Relaxed point defects in InGa3Te4 (Pm)

Each is one defect in a periodic cell, named by the atoms that it adds and removes. Nearby atoms may have rearranged, and its site needn't be the most stable one. Unless it was free, the lattice is the bulk crystal's, which may come from another functional.

One interstitial Ga atom (Ga28In9Te36, charge -3), loosely relaxed in r2SCAN+rVV10:
73
Lattice="2.4023 0 -10.374 0 -12.4084 0 -17.7916 0 -0.1231" pbc="T T T"
Ga -0.241 -6.23 -9.678
Ga -0.264 -2.053 -9.656
Ga -9.078 -8.247 -9.56
Ga -9.075 -12.381 -9.535
Ga -0.289 -10.348 -9.479
Ga -9.057 -4.11 -9.491
Te 1.344 -8.265 -9.004
Te 1.321 -0.026 -8.965
Te 1.268 -4.14 -8.901
Te -12.905 -10.316 -8.697
Te -12.898 -6.189 -8.654
Te -12.887 -2.049 -8.654
Te -7.628 -10.308 -8.613
Te -4.011 -8.252 -8.614
Te -7.628 -6.196 -8.584
Te -4.017 -0.034 -8.58
Te -3.965 -4.16 -8.528
Te -7.634 -2.033 -8.546
Ga -11.221 -12.374 -8.394
Ga -11.217 -8.258 -8.406
Ga -11.222 -4.119 -8.392
Ga -2.274 -6.237 -8.342
Ga -2.296 -2.069 -8.322
Ga -2.338 -10.343 -8.107
In 0.215 -12.029 -6.275
In 0.307 -8.651 -6.296
In 0.33 -4.14 -6.178
Ga -8.734 -10.31 -6.149
Ga -8.763 -6.154 -6.14
Ga -8.792 -2.06 -6.115
Te -10.433 -8.257 -5.862
Te -10.467 -4.112 -5.857
Te -10.44 -12.369 -5.842
Te -1.495 -6.297 -5.841
Te -1.526 -2.016 -5.82
Te -2.709 -10.413 -5.566
Te -13.513 -10.348 -4.728
Te -5.049 -8.212 -4.711
In -15.324 -8.047 -4.714
Te -5.055 -4.163 -4.667
In -15.402 -0.211 -4.679
Te -5.136 -0.156 -4.656
Te -13.257 -6.082 -4.59
Te -13.261 -2.142 -4.635
In -15.317 -4.117 -4.506
In -6.878 -10.359 -4.332
Ga -0.3 -10.306 -4.24
In -7.001 -6.22 -4.238
In -7.046 -2.164 -4.204
Ga -12.952 -10.337 -2.18
Ga -4.264 -8.225 -2.173
Ga -4.229 -4.161 -2.154
Ga -12.845 -2.099 -2.051
Ga -4.296 -0.103 -2.137
Te -2.51 -6.207 -1.976
Ga -12.844 -6.141 -2.02
Te -2.526 -2.098 -1.95
Te -16.466 -8.217 -1.931
Te -16.49 -0.022 -1.891
Te -11.214 -12.386 -1.789
Te -2.713 -10.373 -1.824
Te -11.225 -8.279 -1.809
Te -16.476 -4.113 -1.836
Te -11.106 -4.12 -1.707
Te -7.774 -10.358 -1.614
Te -7.861 -6.185 -1.504
Te -7.881 -2.145 -1.486
Ga -15.084 -10.327 -1.027
Ga -15.029 -6.206 -0.958
Ga -15.02 -2.027 -0.961
Ga -6.282 -8.241 -0.853
Ga -6.248 -4.166 -0.788
Ga -6.309 -0.078 -0.813

One interstitial Ga atom (Ga28In9Te36, charge +2, atomic moments summing to 0.6 μB), relaxed in r2SCAN+rVV10:
73
Lattice="2.4023 0 -10.374 0 -12.4084 0 -17.7916 0 -0.1231" pbc="T T T"
Ga -9.103 -12.4 -9.58
Ga -9.109 -8.251 -9.578
Ga -0.329 -6.212 -9.609
Ga -9.101 -4.134 -9.59
Ga -0.384 -10.284 -9.528
Ga -0.388 -2.139 -9.526
Te 1.217 -8.271 -8.82
Te 1.211 -4.152 -8.814
Te 1.181 -0.011 -8.809
Te -7.668 -10.328 -8.665
Te -7.643 -6.194 -8.671
Te -7.66 -2.063 -8.67
Te -12.893 -10.329 -8.615
Te -4.117 -8.27 -8.565
Te -12.922 -6.197 -8.606
Te -4.121 -4.166 -8.571
Te -12.894 -2.074 -8.612
Te -4.14 -0.013 -8.554
Ga -11.217 -8.243 -8.367
Ga -11.208 -4.155 -8.375
Ga -11.212 0.001 -8.387
Ga -2.473 -10.354 -8.301
Ga -2.407 -6.218 -8.345
Ga -2.478 -2.084 -8.3
Ga -8.734 -10.335 -6.199
Ga -8.72 -6.202 -6.221
Ga -8.724 -2.066 -6.205
In 0.244 -8.268 -6.126
In 0.23 -4.161 -6.122
In 0.156 -0.017 -6.021
Te -10.384 -4.144 -5.853
Te -10.401 -0.002 -5.856
Te -1.688 -10.33 -5.75
Te -10.392 -8.255 -5.845
Te -1.683 -6.221 -5.787
Te -1.705 -2.1 -5.745
Te -13.522 -10.274 -4.718
Te -4.939 -8.276 -4.7
Te -13.593 -6.193 -4.678
Te -4.936 -4.145 -4.711
Te -13.523 -2.132 -4.708
Te -4.95 0 -4.685
In -15.329 0.001 -4.624
In -6.877 -10.339 -4.387
In -15.501 -8.256 -4.397
In -6.868 -6.21 -4.413
In -15.516 -4.138 -4.39
In -6.868 -2.077 -4.391
Ga -4.317 -4.284 -2.157
Ga -12.846 -10.303 -2.139
Ga -4.319 -8.156 -2.143
Ga -12.93 -6.188 -2.103
Ga -12.838 -2.105 -2.13
Ga -4.356 -0.001 -2.118
Te -2.514 -6.215 -1.891
Te -11.187 -4.169 -1.854
Te -16.065 -12.407 -1.816
Te -11.232 -12.402 -1.85
Te -2.638 -10.336 -1.836
Te -11.207 -8.226 -1.842
Te -2.656 -2.093 -1.836
Te -7.866 -10.34 -1.681
Te -16.549 -8.264 -1.729
Te -7.821 -6.221 -1.682
Te -16.57 -4.129 -1.722
Te -7.848 -2.088 -1.68
Ga -0.908 -0.016 -1.231
Ga -15.045 -6.191 -0.878
Ga -14.9 -10.148 -0.839
Ga -6.369 -8.304 -0.831
Ga -6.368 -4.135 -0.836
Ga -14.894 -2.261 -0.838
Ga -6.404 -0.004 -0.832

One interstitial Ga atom (Ga28In9Te36, charge -2, atomic moments summing to 0.5 μB), loosely relaxed in r2SCAN+rVV10:
73
Lattice="2.4023 0 -10.374 0 -12.4084 0 -17.7916 0 -0.1231" pbc="T T T"
Ga -0.238 -6.23 -9.688
Ga -0.253 -2.062 -9.671
Ga -9.09 -8.255 -9.554
Ga -9.095 -12.395 -9.549
Ga -0.248 -10.345 -9.497
Ga -9.073 -4.112 -9.504
Te 1.359 -8.259 -8.997
Te 1.336 -0.034 -8.98
Te 1.274 -4.144 -8.917
Te -12.907 -10.326 -8.667
Te -12.904 -2.062 -8.652
Te -7.643 -10.326 -8.622
Te -4.006 -8.271 -8.61
Te -12.911 -6.188 -8.644
Te -7.645 -6.196 -8.586
Te -7.643 -2.039 -8.566
Te -4.006 -0.028 -8.594
Te -3.94 -4.157 -8.521
Ga -11.231 -12.394 -8.393
Ga -11.228 -8.258 -8.4
Ga -2.269 -6.251 -8.352
Ga -11.231 -4.124 -8.388
Ga -2.281 -2.058 -8.332
Ga -2.325 -10.351 -8.148
In 0.286 -11.945 -6.31
In 0.352 -8.752 -6.323
Ga -8.743 -10.322 -6.162
In 0.325 -4.157 -6.199
Ga -8.771 -6.166 -6.138
Ga -8.782 -2.069 -6.13
Te -10.431 -12.387 -5.851
Te -10.431 -8.264 -5.862
Te -1.445 -6.361 -5.863
Te -10.466 -4.116 -5.854
Te -1.462 -1.966 -5.843
Te -2.559 -10.37 -5.55
Te -13.536 -10.334 -4.69
Te -5.05 -8.208 -4.709
Te -5.033 -4.161 -4.673
Te -13.374 -2.111 -4.669
Te -5.095 -0.122 -4.681
In -15.401 -8.113 -4.618
Te -13.354 -6.122 -4.624
In -15.446 -0.117 -4.593
In -15.364 -4.127 -4.501
In -6.877 -10.353 -4.357
In -6.989 -6.206 -4.258
In -7.006 -2.142 -4.249
Ga -0.236 -10.318 -3.985
Ga -4.275 -8.213 -2.174
Ga -4.231 -4.157 -2.15
Ga -4.287 -0.092 -2.157
Ga -12.937 -10.325 -2.139
Ga -12.878 -2.086 -2.086
Ga -12.872 -6.156 -2.047
Te -2.516 -6.21 -1.977
Te -2.529 -2.09 -1.96
Te -16.492 -8.224 -1.873
Te -11.234 -12.395 -1.805
Te -2.713 -10.358 -1.831
Te -11.231 -8.263 -1.808
Te -16.495 -4.119 -1.827
Te -16.502 -0.015 -1.844
Te -11.153 -4.116 -1.743
Te -7.772 -10.355 -1.633
Te -7.857 -6.181 -1.531
Te -7.858 -2.134 -1.528
Ga -15.074 -10.322 -0.979
Ga -6.296 -8.244 -0.855
Ga -15.033 -6.189 -0.934
Ga -15.026 -2.049 -0.946
Ga -6.251 -4.162 -0.787
Ga -6.306 -0.059 -0.838

One interstitial Te atom (Ga27In9Te37, charge +2), relaxed in r2SCAN+rVV10:
73
Lattice="2.4023 0 -10.374 0 -12.4084 0 -17.7916 0 -0.1231" pbc="T T T"
Ga -9.119 -12.396 -9.573
Ga -9.11 -8.238 -9.572
Ga -0.279 -6.177 -9.646
Ga -9.112 -4.117 -9.576
Ga -0.289 -2.069 -9.622
Ga -0.193 -10.316 -9.459
Te 1.292 -8.221 -8.827
Te 1.243 -4.12 -8.818
Te 1.313 -0.011 -8.826
Te -7.67 -10.324 -8.68
Te -4.066 -8.259 -8.651
Te -7.644 -6.176 -8.675
Te -7.657 -2.051 -8.678
Te -12.893 -10.308 -8.552
Te -12.914 -6.198 -8.561
Te -4.063 -4.132 -8.626
Te -12.909 -2.074 -8.56
Te -4.104 -0.018 -8.628
Ga -2.459 -10.363 -8.526
Ga -11.223 -12.396 -8.37
Ga -2.365 -6.187 -8.399
Ga -2.384 -2.069 -8.389
Ga -11.201 -8.24 -8.332
Ga -11.21 -4.154 -8.349
Ga -8.711 -10.332 -6.206
Ga -8.695 -6.175 -6.209
Ga -8.712 -2.048 -6.211
In 0.231 -0.032 -6.187
In 0.291 -8.182 -6.14
In 0.226 -4.133 -6.143
Te -1.657 -10.264 -5.945
Te -10.394 -12.397 -5.845
Te -10.353 -8.245 -5.816
Te -1.693 -6.19 -5.829
Te -10.378 -4.118 -5.829
Te -1.683 -2.053 -5.822
Te -4.903 -8.256 -4.762
Te -4.893 -12.403 -4.707
Te -13.567 -10.274 -4.659
Te -4.879 -4.102 -4.72
Te -13.636 -2.1 -4.676
Te -13.608 -6.187 -4.647
In -15.41 -12.358 -4.398
In -6.824 -10.336 -4.424
In -6.808 -6.16 -4.435
In -15.57 -4.171 -4.358
In -6.835 -2.066 -4.426
In -15.526 -8.246 -4.332
Te -0.504 -11.295 -3.284
Ga -4.275 -8.073 -2.217
Ga -4.195 -4.109 -2.156
Ga -12.875 -10.277 -2.081
Ga -12.946 -6.19 -2.071
Ga -12.918 -2.058 -2.118
Ga -4.316 -0.157 -2.14
Te -2.472 -6.162 -1.924
Te -2.483 -2.061 -1.889
Te -11.27 -12.396 -1.844
Te -2.804 -10.349 -1.763
Te -11.209 -8.218 -1.832
Te -11.254 -4.135 -1.841
Te -7.818 -10.34 -1.722
Te -16.549 -8.251 -1.665
Te -7.786 -6.182 -1.725
Te -16.6 -4.174 -1.684
Te -7.854 -2.112 -1.728
Te -16.299 -12.379 -1.601
Ga -6.338 -8.277 -0.918
Ga -6.276 -4.122 -0.901
Ga -6.394 -0.041 -0.908
Ga -14.931 -10.173 -0.792
Ga -15.041 -6.211 -0.828
Ga -14.971 -2.302 -0.793

One interstitial Te atom (Ga27In9Te37, charge +4), relaxed in r2SCAN+rVV10:
73
Lattice="2.4023 0 -10.374 0 -12.4084 0 -17.7916 0 -0.1231" pbc="T T T"
Ga -9.01 -8.232 -9.637
Ga -0.452 -6.104 -9.649
Ga -9.118 -4.121 -9.574
Ga -0.447 -2.158 -9.648
Ga -9.012 -0.001 -9.641
Ga -0.749 -10.358 -9.415
Te 0.983 -12.387 -8.796
Te 0.957 -8.304 -8.797
Te 1.171 -4.133 -8.838
Te -12.723 -10.326 -8.715
Te -7.633 -10.323 -8.69
Te -7.637 -6.152 -8.663
Te -7.638 -2.087 -8.676
Te -12.902 -6.192 -8.587
Te -4.125 -4.148 -8.566
Te -12.903 -2.053 -8.598
Te -4.256 -8.218 -8.51
Te -4.244 -0.073 -8.52
Ga -11.117 -8.168 -8.421
Ga -11.119 -0.078 -8.421
Ga -2.478 -6.227 -8.3
Ga -11.204 -4.117 -8.331
Ga -2.473 -2.069 -8.303
Ga -2.746 -10.345 -8.108
Ga -8.704 -10.335 -6.221
Ga -8.713 -6.18 -6.202
Ga -8.694 -2.07 -6.209
In 0.231 -4.145 -6.144
In 0.105 -12.37 -5.993
In 0.111 -8.345 -5.979
Te -10.372 -8.262 -5.886
Te -10.361 -0.009 -5.885
Te -1.687 -6.204 -5.758
Te -10.381 -4.123 -5.814
Te -1.701 -2.1 -5.754
Te -1.823 -10.349 -5.603
Te -13.387 -10.341 -4.82
Te -4.95 -8.26 -4.676
Te -13.568 -6.166 -4.711
Te -4.927 -4.149 -4.713
Te -13.578 -2.085 -4.722
Te -4.942 -0.004 -4.689
In -15.369 -12.332 -4.618
In -15.345 -8.338 -4.639
In -6.863 -10.339 -4.394
In -6.874 -6.193 -4.384
In -15.53 -4.127 -4.4
In -6.846 -2.093 -4.401
Ga -12.548 -10.336 -2.293
Ga -12.868 -6.23 -2.151
Ga -4.252 -4.166 -2.163
Ga -12.869 -2.035 -2.165
Ga -4.355 -8.151 -2.117
Ga -4.356 -0.173 -2.133
Te -11.072 -8.185 -1.913
Te -2.547 -6.224 -1.883
Te -2.556 -2.098 -1.888
Te -11.069 -0.075 -1.915
Te -16.204 -12.349 -1.792
Te -16.198 -8.3 -1.8
Te -11.237 -4.13 -1.841
Te -7.842 -10.355 -1.677
Te -2.836 -10.371 -1.678
Te -7.827 -6.199 -1.664
Te -16.52 -4.127 -1.709
Te -7.795 -2.115 -1.675
Ga -14.533 -10.341 -0.936
Ga -6.417 -8.292 -0.787
Ga -14.918 -6.055 -0.802
Ga -6.296 -4.166 -0.837
Ga -14.917 -2.188 -0.817
Ga -6.418 -0.005 -0.793
Te -0.029 -10.29 -0.269

One interstitial Te atom (Ga27In9Te37, charge -2), loosely relaxed in r2SCAN+rVV10:
73
Lattice="2.4023 0 -10.374 0 -12.4084 0 -17.7916 0 -0.1231" pbc="T T T"
Ga -7.22 -12.329 -10.22
Ga -0.318 -10.36 -9.697
Ga -0.306 -6.202 -9.723
Ga -0.313 -2.101 -9.682
Ga -9.149 -4.062 -9.539
Ga -9.145 -8.392 -9.357
Te 1.187 -8.273 -8.899
Te 1.233 -4.156 -8.905
Te 1.191 -0.02 -8.868
Te -12.998 -2.044 -8.84
Te -4.021 -8.266 -8.599
Te -12.946 -6.159 -8.623
Te -7.844 -6.189 -8.576
Te -4.042 -0.034 -8.576
Ga -11.581 -12.179 -8.468
Te -13.335 -10.16 -8.451
Te -4.028 -4.198 -8.537
Te -7.576 -2.247 -8.457
Ga -2.373 -10.354 -8.396
Ga -2.328 -6.232 -8.401
Ga -11.288 -4.041 -8.413
Ga -2.359 -2.11 -8.363
Ga -11.361 -8.323 -8.305
Te -7.453 -10.052 -8.23
In 0.262 -12.397 -6.156
In 0.3 -8.329 -6.175
In 0.282 -4.213 -6.2
Ga -8.884 -2.034 -6.193
Te -10.601 -12.38 -6.084
Ga -8.881 -10.335 -6.08
Ga -8.901 -6.183 -6.124
Te -1.679 -10.353 -5.837
Te -1.636 -6.267 -5.843
Te -10.569 -4.096 -5.83
Te -1.608 -2.113 -5.815
Te -10.557 -8.271 -5.732
Te -13.745 -2.112 -4.939
Te -5.066 -8.302 -4.713
Te -5.087 -4.117 -4.689
Te -5.051 -0.034 -4.694
Te -13.623 -6.297 -4.602
In -15.543 -12.404 -4.36
In -15.513 -8.389 -4.357
In -6.983 -6.214 -4.352
In -15.523 -4.222 -4.425
Te -13.549 -10.427 -4.266
In -7.005 -10.39 -4.291
In -7.072 -2.047 -4.306
Te -10.612 -0.438 -2.794
Ga -12.685 -1.959 -2.433
Ga -4.205 -8.3 -2.202
Ga -4.217 -4.172 -2.178
Ga -4.217 -0.039 -2.182
Te -2.515 -10.381 -1.974
Ga -13.005 -6.279 -1.988
Te -2.507 -6.22 -1.999
Te -2.513 -2.093 -1.957
Te -16.888 -8.081 -1.829
Te -11.328 -4.237 -1.808
Te -16.512 -4.026 -1.784
Te -16.631 -12.396 -1.724
Ga -13.271 -10.137 -1.61
Te -11.34 -8.345 -1.644
Te -7.796 -6.247 -1.595
Te -7.774 -10.355 -1.543
Te -7.747 -2.187 -1.526
Ga -14.799 -1.943 -1.093
Ga -6.225 -8.281 -0.861
Ga -15.187 -6.182 -0.915
Ga -6.245 -0.059 -0.85
Ga -15.526 -10.106 -0.767
Ga -6.202 -4.209 -0.805
Te -12.427 -12.108 -0.112

One interstitial Te atom (Ga27In9Te37, charge -4), relaxed in r2SCAN+rVV10:
73
Lattice="2.4023 0 -10.374 0 -12.4084 0 -17.7916 0 -0.1231" pbc="T T T"
Ga -0.469 -10.317 -9.716
Ga -0.36 -6.199 -9.632
Ga -0.35 -2.021 -9.635
Ga -9.138 -8.284 -9.548
Ga -9.116 -4.164 -9.535
Ga -9.16 -0.042 -9.537
Te 1.135 -12.332 -9.037
Te 1.125 -8.293 -8.981
Te 1.123 -4.117 -8.789
Te -4.195 -12.405 -8.709
Te -4.209 -8.189 -8.732
Te -7.651 -6.237 -8.661
Te -4.123 -4.094 -8.729
Te -7.661 -2.083 -8.665
Te -7.709 -10.372 -8.647
Te -12.89 -10.346 -8.59
Ga -2.566 -10.279 -8.533
Te -12.879 -6.185 -8.464
Ga -2.457 -6.17 -8.395
Te -12.892 -2.146 -8.411
Ga -2.442 -2.013 -8.39
Ga -11.227 -8.273 -8.307
Ga -11.253 -0.031 -8.295
Ga -11.177 -4.159 -8.229
Ga -8.737 -10.344 -6.158
In 0.204 -8.165 -6.166
Ga -8.678 -6.193 -6.183
Ga -8.692 -2.035 -6.177
In 0.238 -12.373 -6.148
Te -1.817 -10.273 -6.092
In 0.152 -4.063 -6.027
Te -10.371 -8.245 -5.794
Te -1.84 -6.137 -5.831
Te -1.835 -2.009 -5.829
Te -10.419 -0.018 -5.775
Te -10.327 -4.141 -5.732
Te -4.899 -8.309 -4.775
Te -4.862 -4.175 -4.782
Te -4.886 -0.037 -4.755
Te -13.341 -10.371 -4.702
Te -13.512 -6.268 -4.569
Te -13.481 -2.188 -4.528
In -15.44 -12.39 -4.402
In -6.809 -10.392 -4.428
In -15.534 -8.488 -4.399
In -6.788 -6.234 -4.447
In -6.795 -2.125 -4.438
In -15.48 -4.229 -4.323
Te 0.181 -10.488 -3.493
Ga -4.302 -8.236 -2.19
Ga -4.21 -4.154 -2.212
Ga -4.286 -0.053 -2.176
Ga -12.919 -10.38 -2.105
Te -2.737 -10.336 -1.964
Ga -12.867 -6.194 -2.024
Ga -12.856 -2.214 -1.975
Te -2.537 -6.216 -1.919
Te -2.538 -2.089 -1.92
Te -11.219 -8.311 -1.777
Te -7.877 -6.151 -1.799
Te -11.094 -4.202 -1.756
Te -7.862 -2.085 -1.766
Te -11.244 -0.053 -1.768
Te -7.822 -10.335 -1.739
Te -16.374 -8.189 -1.582
Te -16.469 -4.186 -1.585
Te -16.305 -0.239 -1.555
Ga -6.384 -8.2 -0.972
Ga -6.318 -4.127 -0.994
Ga -15.026 -10.396 -0.89
Ga -6.366 -0.038 -0.948
Ga -14.92 -6.196 -0.731
Ga -14.895 -2.221 -0.662

One interstitial Te atom (Ga27In9Te37, charge +1, atomic moments summing to 0.6 μB), relaxed in r2SCAN+rVV10:
73
Lattice="2.4023 0 -10.374 0 -12.4084 0 -17.7916 0 -0.1231" pbc="T T T"
Ga -9.117 -12.399 -9.578
Ga -9.105 -8.247 -9.577
Ga -0.284 -6.173 -9.642
Ga -9.099 -4.132 -9.588
Ga -0.286 -2.048 -9.636
Ga -0.247 -10.312 -9.514
Te 1.28 -12.392 -8.873
Te 1.258 -8.231 -8.827
Te 1.238 -4.113 -8.822
Te -7.663 -10.331 -8.676
Te -4.086 -8.245 -8.653
Te -7.637 -6.186 -8.673
Te -7.658 -2.056 -8.68
Te -12.883 -10.319 -8.555
Te -12.907 -6.197 -8.568
Te -4.057 -4.119 -8.63
Te -12.891 -2.089 -8.556
Te -4.098 0 -8.637
Ga -2.454 -10.329 -8.498
Ga -11.218 -12.406 -8.362
Ga -2.373 -6.187 -8.399
Ga -11.198 -4.158 -8.357
Ga -2.373 -2.049 -8.39
Ga -11.202 -8.244 -8.346
Ga -8.704 -10.33 -6.202
Ga -8.695 -6.18 -6.214
Ga -8.708 -2.057 -6.21
In 0.273 -0.009 -6.161
In 0.254 -8.24 -6.138
In 0.234 -4.127 -6.139
Te -1.675 -10.316 -5.949
Te -10.381 -12.398 -5.839
Te -10.357 -8.246 -5.83
Te -1.683 -6.194 -5.83
Te -10.375 -4.13 -5.838
Te -1.665 -2.043 -5.827
Te -4.929 -8.227 -4.759
Te -4.911 -12.391 -4.719
Te -13.562 -10.292 -4.654
Te -13.624 -6.213 -4.65
Te -4.888 -4.097 -4.71
Te -13.57 -2.126 -4.67
In -15.403 -12.404 -4.421
In -6.825 -10.32 -4.415
In -6.832 -6.139 -4.427
In -15.544 -4.157 -4.363
In -6.836 -2.056 -4.42
In -15.549 -8.284 -4.337
Te -0.522 -11.279 -3.079
Ga -4.346 -8.022 -2.2
Ga -12.87 -10.292 -2.084
Ga -12.938 -6.202 -2.079
Ga -4.205 -4.092 -2.142
Ga -12.863 -2.106 -2.114
Ga -4.323 -0.114 -2.147
Te -2.491 -6.151 -1.923
Te -2.502 -2.041 -1.906
Te -11.252 -12.406 -1.842
Te -2.897 -10.262 -1.798
Te -11.205 -8.233 -1.837
Te -11.204 -4.173 -1.848
Te -7.821 -10.325 -1.72
Te -16.539 -8.272 -1.655
Te -7.856 -6.134 -1.736
Te -16.561 -4.174 -1.681
Te -7.868 -2.085 -1.733
Te -16.168 -0.069 -1.608
Ga -6.396 -8.217 -0.917
Ga -6.302 -4.106 -0.909
Ga -6.39 -0.029 -0.905
Ga -14.924 -10.221 -0.8
Ga -15.034 -6.228 -0.839
Ga -14.892 -2.315 -0.783

One interstitial Te atom (Ga27In9Te37, charge +3, atomic moments summing to 0.6 μB), relaxed in r2SCAN+rVV10:
73
Lattice="2.4023 0 -10.374 0 -12.4084 0 -17.7916 0 -0.1231" pbc="T T T"
Ga -0.452 -6.105 -9.66
Ga -0.446 -2.154 -9.663
Ga -8.988 -8.23 -9.635
Ga -9.102 -4.122 -9.591
Ga -8.981 -0.031 -9.638
Ga -0.764 -10.353 -9.532
Te 0.962 -12.372 -8.818
Te 0.935 -8.312 -8.818
Te 1.167 -4.132 -8.837
Te -7.617 -10.332 -8.69
Te -7.619 -6.145 -8.664
Te -7.603 -2.11 -8.669
Te -12.636 -10.342 -8.648
Te -12.885 -6.213 -8.584
Te -4.109 -4.141 -8.568
Te -12.887 -2.046 -8.59
Te -4.256 -8.213 -8.514
Te -4.257 -0.074 -8.524
Ga -11.075 -8.181 -8.401
Ga -11.198 -4.124 -8.356
Ga -11.068 -0.088 -8.402
Ga -2.476 -6.23 -8.306
Ga -2.473 -2.054 -8.315
Ga -2.736 -10.35 -8.177
Ga -8.681 -10.338 -6.215
Ga -8.691 -6.167 -6.199
Ga -8.678 -2.098 -6.204
In 0.225 -4.141 -6.143
In 0.11 -12.351 -6.015
In 0.11 -8.351 -5.998
Te -10.338 -8.253 -5.87
Te -10.33 -0.023 -5.871
Te -1.687 -6.206 -5.759
Te -10.393 -4.131 -5.84
Te -1.696 -2.083 -5.765
Te -1.844 -10.346 -5.661
Te -13.394 -10.346 -4.795
Te -4.981 -8.247 -4.674
Te -13.587 -6.176 -4.709
Te -4.913 -4.143 -4.693
Te -13.594 -2.083 -4.715
Te -4.971 -0.018 -4.68
In -15.386 -12.328 -4.592
In -15.366 -8.349 -4.61
In -6.865 -10.341 -4.368
In -6.878 -6.167 -4.361
In -15.54 -4.131 -4.39
In -6.856 -2.11 -4.374
Ga -12.565 -10.337 -2.261
Ga -12.876 -2.036 -2.156
Ga -4.394 -8.146 -2.109
Ga -12.873 -6.231 -2.147
Ga -4.232 -4.153 -2.143
Ga -4.384 -0.14 -2.117
Te -11.076 -8.188 -1.912
Te -2.543 -6.228 -1.888
Te -11.251 -4.133 -1.864
Te -2.546 -2.067 -1.897
Te -11.074 -0.077 -1.917
Te -16.211 -12.356 -1.766
Te -2.885 -10.345 -1.797
Te -16.192 -8.311 -1.772
Te -7.853 -10.347 -1.666
Te -7.876 -6.161 -1.666
Te -16.523 -4.133 -1.696
Te -7.841 -2.136 -1.676
Ga -14.534 -10.355 -0.882
Ga -6.44 -8.243 -0.801
Ga -14.913 -6.067 -0.799
Ga -6.299 -4.161 -0.85
Ga -14.918 -2.185 -0.81
Ga -6.433 -0.036 -0.807
Te 0 -10.298 -0.217

One interstitial Te atom (Ga27In9Te37, charge -1, atomic moments summing to 0.6 μB), loosely relaxed in r2SCAN+rVV10:
73
Lattice="2.4023 0 -10.374 0 -12.4084 0 -17.7916 0 -0.1231" pbc="T T T"
Ga -7.531 -12.367 -10.287
Te -10.253 -12.088 -10.33
Ga -0.309 -10.365 -9.66
Ga -0.304 -6.196 -9.71
Ga -0.301 -2.104 -9.662
Ga -9.136 -4.072 -9.587
Ga -9.142 -8.382 -9.42
Te 1.181 -8.265 -8.875
Te 1.237 -4.162 -8.89
Te -13.064 -2.098 -8.758
Te 1.201 -0.025 -8.839
Te -4.017 -8.261 -8.598
Te -12.908 -6.159 -8.627
Te -7.811 -6.197 -8.612
Te -4.033 -4.198 -8.571
Te -7.504 -2.233 -8.583
Te -4.046 -0.041 -8.595
Ga -2.382 -10.359 -8.386
Te -13.373 -10.13 -8.386
Te -7.407 -10.118 -8.417
Ga -2.326 -6.225 -8.389
Ga -11.262 -4.041 -8.416
Ga -2.364 -2.115 -8.369
Ga -11.763 -12.226 -8.294
Ga -11.343 -8.337 -8.323
Ga -8.767 -2.05 -6.255
Ga -8.762 -10.316 -6.166
In 0.273 -8.325 -6.167
In 0.275 -4.192 -6.191
Ga -8.843 -6.19 -6.149
In 0.243 -0.002 -6.143
Te -10.469 -12.38 -6.044
Te -10.489 -4.081 -5.858
Te -1.688 -10.357 -5.826
Te -10.484 -8.293 -5.777
Te -1.638 -6.251 -5.827
Te -1.634 -2.113 -5.814
Te -13.695 -2.077 -4.862
Te -5.003 -8.289 -4.717
Te -5.016 -4.148 -4.714
Te -4.986 -0.027 -4.706
Te -13.623 -6.293 -4.639
In -6.937 -6.22 -4.362
In -15.506 -4.19 -4.429
In -6.952 -2.067 -4.365
In -6.921 -10.378 -4.332
In -15.542 -8.367 -4.35
In -15.566 0 -4.338
Te -13.589 -10.415 -4.24
Te -10.672 -0.33 -2.642
Ga -12.729 -1.977 -2.33
Ga -4.199 -8.294 -2.184
Ga -4.205 -4.169 -2.18
Ga -4.205 -0.039 -2.17
Ga -13.019 -6.277 -2.033
Te -2.508 -6.215 -1.983
Te -2.517 -10.376 -1.938
Te -2.507 -2.095 -1.937
Te -16.909 -8.066 -1.812
Te -11.315 -4.241 -1.848
Te -16.527 -4.036 -1.783
Te -16.651 -12.402 -1.691
Te -11.357 -8.36 -1.689
Te -7.777 -10.366 -1.602
Ga -13.334 -10.104 -1.577
Te -7.796 -6.255 -1.622
Te -7.729 -2.182 -1.609
Ga -14.864 -1.954 -1.027
Ga -6.238 -8.29 -0.862
Ga -15.186 -6.181 -0.921
Ga -6.255 -0.059 -0.868
Ga -6.212 -4.215 -0.838
Ga -15.589 -10.098 -0.728
